Relaxed surfaces of V4Si4O13 (P-1)

Miller indices refer to the conventional cell with roughly a = 7.0 Å, b = 7.8 Å, c = 10.1 Å, alpha = 67.7°, beta = 79.9°, gamma = 77.6°. A slab's termination, or an adsorbate's site, needn't be the most stable one. Unless it was free, the lattice is the bulk crystal's, which may come from another functional.

A (001) slab (52 O, 16 Si and 16 V atoms), relaxed in r2SCAN+U:
84
Lattice="6.8064 0 0 1.6831 7.5282 0 0 0 31.0536" pbc="T T F"
O 7.301 3.049 6.134
O 3.115 3.292 6.237
V 4.878 4.478 6.303
V 1.614 4.569 6.347
O 3.296 5.769 6.267
O 2.88 0.56 6.453
O 5.094 1.91 6.491
O 6.729 5.629 6.458
O 0.297 0.389 6.625
Si 3.56 1.923 6.953
Si 6.621 1.88 6.975
Si 3.351 7.176 7.046
Si 6.712 5.532 8.108
O 5.4 4.537 8.294
O 1.339 4.773 8.315
O 3.46 2.035 8.596
O 6.712 2.091 8.607
O 3.45 7.138 8.66
O 6.614 6.94 8.91
V 1.669 3.13 9.553
V 5.113 3.106 9.592
V 3.363 0.267 9.758
V 6.792 0.271 9.765
O 3.512 4.002 10.405
O 6.733 3.807 10.632
O 1.717 1.297 10.734
O 5.084 1.317 10.767
O 1.998 6.22 11.055
O 4.738 6.383 11.066
Si 3.404 5.411 11.212
Si 6.801 3.825 12.246
Si 1.879 1.565 12.34
Si 4.942 1.549 12.385
O 3.406 1.668 12.733
O 1.3 3.003 12.728
O 5.561 2.957 12.825
O 3.361 5.254 12.866
O 6.855 5.26 12.964
V 1.744 6.33 13.11
V 5.101 6.431 13.163
O 1.394 0.336 13.3
O 5.376 0.252 13.269
O 1.958 6.408 15.258
O 4.781 6.491 15.289
V 5.057 0.312 15.395
V 1.607 0.413 15.448
O 3.303 1.484 15.594
O 6.797 1.489 15.692
O 4.597 3.786 15.734
O 2.052 3.741 15.831
O 6.752 5.075 15.825
Si 1.473 5.179 16.218
Si 5.216 5.194 16.174
Si 3.357 2.918 16.312
Si 6.754 1.333 17.346
O 5.42 0.361 17.492
O 1.354 0.523 17.503
O 1.634 5.447 17.824
O 5.074 5.426 17.792
O 3.425 2.937 17.927
O 6.646 2.742 18.152
V 3.366 6.473 18.793
V 6.795 6.477 18.8
V 1.683 3.614 19.005
V 5.045 3.636 18.967
O 5.227 7.331 19.648
O 8.391 7.133 19.898
O 3.447 4.652 19.951
O 6.698 4.708 19.962
O 2.012 1.971 20.243
O 4.758 2.206 20.264
Si 3.446 1.212 20.45
Si 1.683 7.096 21.512
Si 6.598 4.82 21.605
Si 3.536 4.863 21.583
O 3.054 6.354 21.933
O 3.428 1.114 22.1
O 5.064 4.833 22.067
O 7.278 6.184 22.106
V 1.737 2.175 22.211
O 6.862 0.975 22.291
V 5.279 2.266 22.255
O 7.043 3.451 22.322
O 2.856 3.695 22.424

A (001) slab with H added as an adsorbate (1 H, 52 O, 16 Si and 16 V atoms, net moment 1 μB), relaxed in r2SCAN+U with the first 27 atoms held:
85
Lattice="6.8064 0 0 1.6831 7.5282 0 0 0 31.0536" pbc="T T F"
O 7.301 3.049 6.134
O 3.115 3.292 6.237
V 4.878 4.478 6.303
V 1.614 4.569 6.347
O 3.296 5.769 6.267
O 2.88 0.56 6.453
O 5.094 1.91 6.491
O 6.729 5.629 6.458
O 0.297 0.389 6.625
Si 3.56 1.923 6.953
Si 6.621 1.88 6.975
Si 3.351 7.176 7.046
Si 6.712 5.532 8.108
O 5.4 4.537 8.294
O 1.339 4.773 8.315
O 3.46 2.035 8.596
O 6.712 2.091 8.607
O 3.45 7.138 8.66
O 6.614 6.94 8.91
V 1.669 3.13 9.553
V 5.113 3.106 9.592
V 3.363 0.267 9.758
V 6.792 0.271 9.765
O 3.512 4.002 10.405
O 6.733 3.807 10.632
O 1.717 1.297 10.734
O 5.084 1.317 10.767
O 1.996 6.219 11.053
O 4.738 6.381 11.065
Si 3.402 5.41 11.212
Si 6.803 3.823 12.247
Si 1.883 1.563 12.339
Si 4.944 1.549 12.383
O 3.409 1.666 12.738
O 1.302 2.999 12.726
O 5.563 2.956 12.826
O 3.358 5.253 12.866
O 6.855 5.255 12.975
V 1.742 6.33 13.112
V 5.102 6.428 13.158
O 1.403 0.328 13.295
O 5.382 0.251 13.26
O 1.925 6.444 15.26
O 4.783 6.475 15.272
V 1.628 0.407 15.43
V 5.075 0.352 15.386
O 3.29 1.497 15.625
O 6.849 1.541 15.653
O 2.079 3.798 15.822
O 4.618 3.765 15.818
O 6.749 5.082 15.919
Si 1.48 5.217 16.244
Si 5.203 5.207 16.208
Si 3.336 2.931 16.357
Si 6.773 1.368 17.295
O 1.338 0.47 17.48
O 5.414 0.465 17.466
O 5.003 5.505 17.804
O 1.68 5.487 17.85
O 3.328 2.962 17.976
O 6.768 2.689 18.218
V 3.384 6.493 18.779
V 6.72 6.489 18.781
V 5.023 3.65 19.013
V 1.669 3.66 19.025
O 5.06 7.352 19.7
H 6.742 0.843 19.841
O 3.32 4.746 20.011
O 6.771 4.707 20.011
O 8.425 7.41 20.033
O 1.947 2.049 20.33
O 4.742 2.088 20.376
Si 3.364 1.212 20.526
Si 3.514 4.914 21.619
Si 6.577 4.873 21.617
Si 1.649 7.19 21.73
O 5.047 5.006 22.03
O 7.203 6.282 22.112
O 2.962 6.362 22.067
O 3.286 1.112 22.19
V 1.695 2.278 22.3
V 5.114 2.333 22.38
O 7.009 3.561 22.441
O 6.808 1.075 22.453
O 2.983 3.684 22.499

A (001) slab with H added as an adsorbate (1 H, 52 O, 16 Si and 16 V atoms, net moment 1 μB), relaxed in r2SCAN+U with the first 27 atoms held:
85
Lattice="6.8064 0 0 1.6831 7.5282 0 0 0 31.0536" pbc="T T F"
O 7.301 3.049 6.134
O 3.115 3.292 6.237
V 4.878 4.478 6.303
V 1.614 4.569 6.347
O 3.296 5.769 6.267
O 2.88 0.56 6.453
O 5.094 1.91 6.491
O 6.729 5.629 6.458
O 0.297 0.389 6.625
Si 3.56 1.923 6.953
Si 6.621 1.88 6.975
Si 3.351 7.176 7.046
Si 6.712 5.532 8.108
O 5.4 4.537 8.294
O 1.339 4.773 8.315
O 3.46 2.035 8.596
O 6.712 2.091 8.607
O 3.45 7.138 8.66
O 6.614 6.94 8.91
V 1.669 3.13 9.553
V 5.113 3.106 9.592
V 3.363 0.267 9.758
V 6.792 0.271 9.765
O 3.512 4.002 10.405
O 6.733 3.807 10.632
O 1.717 1.297 10.734
O 5.084 1.317 10.767
O 1.989 6.218 11.051
O 4.734 6.381 11.065
Si 3.398 5.411 11.212
Si 6.797 3.827 12.248
Si 1.874 1.568 12.34
Si 4.936 1.552 12.382
O 3.401 1.674 12.734
O 1.298 3.007 12.722
O 5.559 2.957 12.826
O 3.35 5.261 12.867
O 6.843 5.256 12.984
V 1.728 6.337 13.108
V 5.09 6.432 13.162
O 1.385 0.339 13.3
O 5.369 0.253 13.259
O 1.877 6.454 15.262
O 4.743 6.468 15.265
V 1.597 0.399 15.436
V 5.065 0.366 15.39
O 3.25 1.5 15.615
O 6.853 1.541 15.69
O 2.044 3.815 15.773
O 4.589 3.764 15.822
O 6.702 5.105 15.998
Si 1.448 5.218 16.238
Si 5.144 5.216 16.229
Si 3.288 2.939 16.334
Si 6.735 1.387 17.341
O 1.28 0.423 17.513
O 5.357 0.537 17.472
O 1.685 5.472 17.85
O 4.884 5.527 17.81
O 3.239 2.966 17.95
O 6.766 2.78 18.16
V 3.282 6.534 18.794
V 6.711 6.544 18.794
V 1.592 3.666 19.003
V 4.951 3.651 19.008
O 4.872 7.365 19.63
O 1.682 7.258 19.92
O 6.693 4.696 20.049
O 3.251 4.802 20.027
O 4.609 2.089 20.344
O 1.908 2.204 20.267
Si 3.239 1.222 20.465
Si 8.358 7.313 21.525
Si 6.445 5.156 21.567
Si 3.389 4.93 21.658
O 6.934 6.626 21.94
O 3.111 1.004 22.093
O 4.947 5.031 22.054
V 1.533 2.312 22.176
O 2.636 6.263 22.185
O 6.645 1.209 22.298
V 4.743 2.26 22.378
O 3.018 3.613 22.524
O 7.192 4.08 22.633
H 1.026 4.546 23.189

A (001) slab with H added as an adsorbate (1 H, 52 O, 16 Si and 16 V atoms, net moment 1 μB), relaxed in r2SCAN+U with the first 27 atoms held:
85
Lattice="6.8064 0 0 1.6831 7.5282 0 0 0 31.0536" pbc="T T F"
O 7.301 3.049 6.134
O 3.115 3.292 6.237
V 4.878 4.478 6.303
V 1.614 4.569 6.347
O 3.296 5.769 6.267
O 2.88 0.56 6.453
O 5.094 1.91 6.491
O 6.729 5.629 6.458
O 0.297 0.389 6.625
Si 3.56 1.923 6.953
Si 6.621 1.88 6.975
Si 3.351 7.176 7.046
Si 6.712 5.532 8.108
O 5.4 4.537 8.294
O 1.339 4.773 8.315
O 3.46 2.035 8.596
O 6.712 2.091 8.607
O 3.45 7.138 8.66
O 6.614 6.94 8.91
V 1.669 3.13 9.553
V 5.113 3.106 9.592
V 3.363 0.267 9.758
V 6.792 0.271 9.765
O 3.512 4.002 10.405
O 6.733 3.807 10.632
O 1.717 1.297 10.734
O 5.084 1.317 10.767
O 1.997 6.222 11.047
O 4.738 6.382 11.063
Si 3.402 5.411 11.209
Si 6.803 3.827 12.246
Si 1.881 1.567 12.34
Si 4.944 1.551 12.385
O 3.408 1.67 12.734
O 1.301 3.003 12.726
O 5.565 2.958 12.828
O 3.355 5.255 12.863
O 6.856 5.263 12.962
V 1.744 6.335 13.108
V 5.1 6.427 13.156
O 1.398 0.334 13.298
O 5.379 0.257 13.272
O 1.936 6.414 15.249
O 4.776 6.471 15.267
V 5.073 0.328 15.401
V 1.613 0.394 15.445
O 3.302 1.47 15.612
O 6.83 1.493 15.696
O 2.061 3.747 15.791
O 4.598 3.761 15.77
O 6.744 5.056 15.841
Si 1.469 5.17 16.2
Si 5.205 5.187 16.174
Si 3.337 2.909 16.326
Si 6.773 1.337 17.354
O 5.424 0.387 17.478
O 1.351 0.474 17.508
O 1.648 5.432 17.809
O 5.044 5.467 17.776
O 3.349 2.937 17.944
O 6.697 2.733 18.164
V 3.353 6.437 18.782
V 6.809 6.467 18.774
V 1.645 3.634 19.008
V 5.014 3.67 18.978
O 5.152 7.335 19.586
O 1.655 7.122 19.898
O 3.346 4.678 19.997
O 6.711 4.721 19.973
Si 3.409 1.223 20.335
O 2.01 2.038 20.265
O 4.736 2.15 20.291
Si 1.637 7.148 21.519
Si 3.512 4.852 21.625
Si 6.53 4.937 21.591
O 3.399 0.893 22.045
O 5.017 5.245 21.975
O 2.826 6.227 22.111
O 7.136 6.357 22.055
V 1.61 2.273 22.211
O 6.788 1.045 22.26
V 5.156 2.314 22.294
H 5.121 7.475 22.265
O 3.217 3.499 22.442
O 6.906 3.596 22.393

A (001) slab with H added as an adsorbate (1 H, 52 O, 16 Si and 16 V atoms, net moment 1 μB), relaxed in r2SCAN+U with the first 27 atoms held:
85
Lattice="6.8064 0 0 1.6831 7.5282 0 0 0 31.0536" pbc="T T F"
O 7.301 3.049 6.134
O 3.115 3.292 6.237
V 4.878 4.478 6.303
V 1.614 4.569 6.347
O 3.296 5.769 6.267
O 2.88 0.56 6.453
O 5.094 1.91 6.491
O 6.729 5.629 6.458
O 0.297 0.389 6.625
Si 3.56 1.923 6.953
Si 6.621 1.88 6.975
Si 3.351 7.176 7.046
Si 6.712 5.532 8.108
O 5.4 4.537 8.294
O 1.339 4.773 8.315
O 3.46 2.035 8.596
O 6.712 2.091 8.607
O 3.45 7.138 8.66
O 6.614 6.94 8.91
V 1.669 3.13 9.553
V 5.113 3.106 9.592
V 3.363 0.267 9.758
V 6.792 0.271 9.765
O 3.512 4.002 10.405
O 6.733 3.807 10.632
O 1.717 1.297 10.734
O 5.084 1.317 10.767
O 1.995 6.219 11.054
O 4.738 6.381 11.064
Si 3.403 5.41 11.211
Si 6.802 3.821 12.248
Si 1.882 1.562 12.34
Si 4.944 1.548 12.383
O 3.409 1.661 12.738
O 1.302 2.998 12.724
O 5.561 2.955 12.827
O 3.36 5.254 12.865
O 6.857 5.248 12.984
V 1.742 6.33 13.108
V 5.106 6.421 13.156
O 1.401 0.33 13.301
O 5.388 0.251 13.258
O 1.912 6.439 15.257
O 4.778 6.455 15.259
V 1.63 0.386 15.437
V 5.096 0.356 15.394
O 3.285 1.484 15.615
O 6.891 1.525 15.69
O 4.631 3.748 15.825
O 2.089 3.795 15.768
O 6.745 5.084 15.986
Si 1.49 5.198 16.228
Si 5.187 5.203 16.219
Si 3.331 2.921 16.335
Si 6.781 1.369 17.341
O 1.322 0.406 17.512
O 5.402 0.523 17.478
O 1.74 5.444 17.837
O 4.932 5.521 17.797
O 3.29 2.939 17.953
O 6.83 2.765 18.16
V 3.333 6.509 18.796
V 6.781 6.509 18.799
V 1.64 3.654 19.011
V 5.025 3.669 18.982
O 4.949 7.381 19.598
O 1.718 7.186 19.922
O 6.775 4.685 19.987
O 3.283 4.771 19.978
O 4.718 2.1 20.307
O 1.997 2.184 20.298
Si 3.347 1.265 20.359
Si 1.639 7.193 21.54
Si 3.493 4.907 21.616
Si 6.53 4.96 21.581
O 5.008 5.313 21.88
O 7.129 6.391 22.03
O 3.316 0.925 22.061
V 1.576 2.335 22.245
O 2.813 6.264 22.162
O 6.772 1.084 22.292
V 5.125 2.344 22.31
H 5.009 7.503 22.27
O 3.225 3.552 22.433
O 6.853 3.643 22.449

A (001) slab with H added as an adsorbate (1 H, 52 O, 16 Si and 16 V atoms, net moment 1 μB), relaxed in r2SCAN+U with the first 27 atoms held:
85
Lattice="6.8064 0 0 1.6831 7.5282 0 0 0 31.0536" pbc="T T F"
O 7.301 3.049 6.134
O 3.115 3.292 6.237
V 4.878 4.478 6.303
V 1.614 4.569 6.347
O 3.296 5.769 6.267
O 2.88 0.56 6.453
O 5.094 1.91 6.491
O 6.729 5.629 6.458
O 0.297 0.389 6.625
Si 3.56 1.923 6.953
Si 6.621 1.88 6.975
Si 3.351 7.176 7.046
Si 6.712 5.532 8.108
O 5.4 4.537 8.294
O 1.339 4.773 8.315
O 3.46 2.035 8.596
O 6.712 2.091 8.607
O 3.45 7.138 8.66
O 6.614 6.94 8.91
V 1.669 3.13 9.553
V 5.113 3.106 9.592
V 3.363 0.267 9.758
V 6.792 0.271 9.765
O 3.512 4.002 10.405
O 6.733 3.807 10.632
O 1.717 1.297 10.734
O 5.084 1.317 10.767
O 1.996 6.22 11.053
O 4.737 6.383 11.065
Si 3.402 5.411 11.211
Si 6.801 3.824 12.247
Si 1.88 1.564 12.341
Si 4.942 1.55 12.384
O 3.406 1.669 12.734
O 1.298 3 12.727
O 5.559 2.959 12.824
O 3.358 5.254 12.865
O 6.855 5.257 12.971
V 1.742 6.332 13.11
V 5.101 6.426 13.159
O 1.398 0.332 13.298
O 5.381 0.254 13.268
O 1.926 6.429 15.255
O 4.769 6.468 15.265
V 5.089 0.347 15.401
V 1.622 0.396 15.443
O 3.297 1.482 15.609
O 6.855 1.514 15.692
O 2.073 3.774 15.789
O 4.615 3.759 15.798
O 6.74 5.082 15.891
Si 1.472 5.188 16.216
Si 5.195 5.201 16.199
Si 3.337 2.918 16.332
Si 6.786 1.355 17.348
O 1.345 0.45 17.504
O 5.421 0.452 17.481
O 1.667 5.441 17.827
O 4.995 5.495 17.79
O 3.328 2.933 17.95
O 6.782 2.752 18.166
V 3.327 6.469 18.797
V 6.774 6.507 18.793
V 1.655 3.645 19.005
V 5.033 3.665 18.98
O 5.049 7.354 19.592
O 1.661 7.156 19.923
O 3.309 4.706 19.992
O 6.746 4.721 19.976
Si 3.38 1.241 20.347
O 2.006 2.12 20.286
O 4.732 2.116 20.308
Si 1.624 7.161 21.541
Si 3.491 4.862 21.622
Si 6.521 4.95 21.584
O 5.001 5.266 21.93
O 3.345 0.901 22.054
O 2.794 6.219 22.145
O 7.109 6.378 22.057
V 1.59 2.293 22.218
O 6.785 1.056 22.29
V 5.139 2.319 22.308
H 5.062 7.48 22.265
O 3.215 3.508 22.445
O 6.881 3.614 22.406

A (001) slab (52 O, 16 Si and 16 V atoms), relaxed in r2SCAN+U with the first 27 atoms held:
84
Lattice="6.8064 0 0 1.6831 7.5282 0 0 0 31.0536" pbc="T T F"
O 7.301 3.049 6.134
O 3.115 3.292 6.237
V 4.878 4.478 6.303
V 1.614 4.569 6.347
O 3.296 5.769 6.267
O 2.88 0.56 6.453
O 5.094 1.91 6.491
O 6.729 5.629 6.458
O 0.297 0.389 6.625
Si 3.56 1.923 6.953
Si 6.621 1.88 6.975
Si 3.351 7.176 7.046
Si 6.712 5.532 8.108
O 5.4 4.537 8.294
O 1.339 4.773 8.315
O 3.46 2.035 8.596
O 6.712 2.091 8.607
O 3.45 7.138 8.66
O 6.614 6.94 8.91
V 1.669 3.13 9.553
V 5.113 3.106 9.592
V 3.363 0.267 9.758
V 6.792 0.271 9.765
O 3.512 4.002 10.405
O 6.733 3.807 10.632
O 1.717 1.297 10.734
O 5.084 1.317 10.767
O 1.995 6.218 11.054
O 4.738 6.382 11.065
Si 3.403 5.411 11.211
Si 6.802 3.822 12.248
Si 1.882 1.562 12.341
Si 4.943 1.548 12.383
O 3.408 1.666 12.735
O 1.3 2.998 12.725
O 5.56 2.956 12.827
O 3.36 5.255 12.866
O 6.856 5.249 12.983
V 1.741 6.33 13.108
V 5.104 6.422 13.159
O 1.402 0.33 13.302
O 5.386 0.252 13.259
O 1.912 6.44 15.255
O 4.774 6.456 15.266
V 1.631 0.385 15.436
V 5.094 0.351 15.396
O 3.286 1.484 15.605
O 6.888 1.516 15.701
O 2.086 3.795 15.743
O 4.633 3.749 15.812
O 6.744 5.088 15.975
Si 1.49 5.195 16.222
Si 5.188 5.201 16.22
Si 3.328 2.926 16.314
Si 6.778 1.345 17.351
O 1.328 0.396 17.516
O 5.398 0.503 17.484
O 1.74 5.425 17.831
O 4.941 5.503 17.803
O 3.282 2.954 17.931
O 6.829 2.753 18.164
V 3.348 6.515 18.811
V 6.764 6.486 18.806
V 1.639 3.634 18.993
V 5.025 3.633 18.97
O 4.951 7.35 19.648
O 3.301 4.749 19.944
O 1.679 7.165 19.891
O 6.779 4.638 19.975
O 1.967 2.141 20.254
O 4.706 2.091 20.288
Si 3.336 1.229 20.465
Si 1.651 7.148 21.511
Si 3.478 4.907 21.587
Si 6.575 4.861 21.586
O 5.026 4.953 21.938
O 2.944 6.345 22.047
O 7.186 6.281 22.032
O 3.253 1.098 22.108
V 1.638 2.248 22.229
O 6.803 1.042 22.267
V 5.135 2.287 22.292
O 6.98 3.542 22.423
O 2.926 3.666 22.427
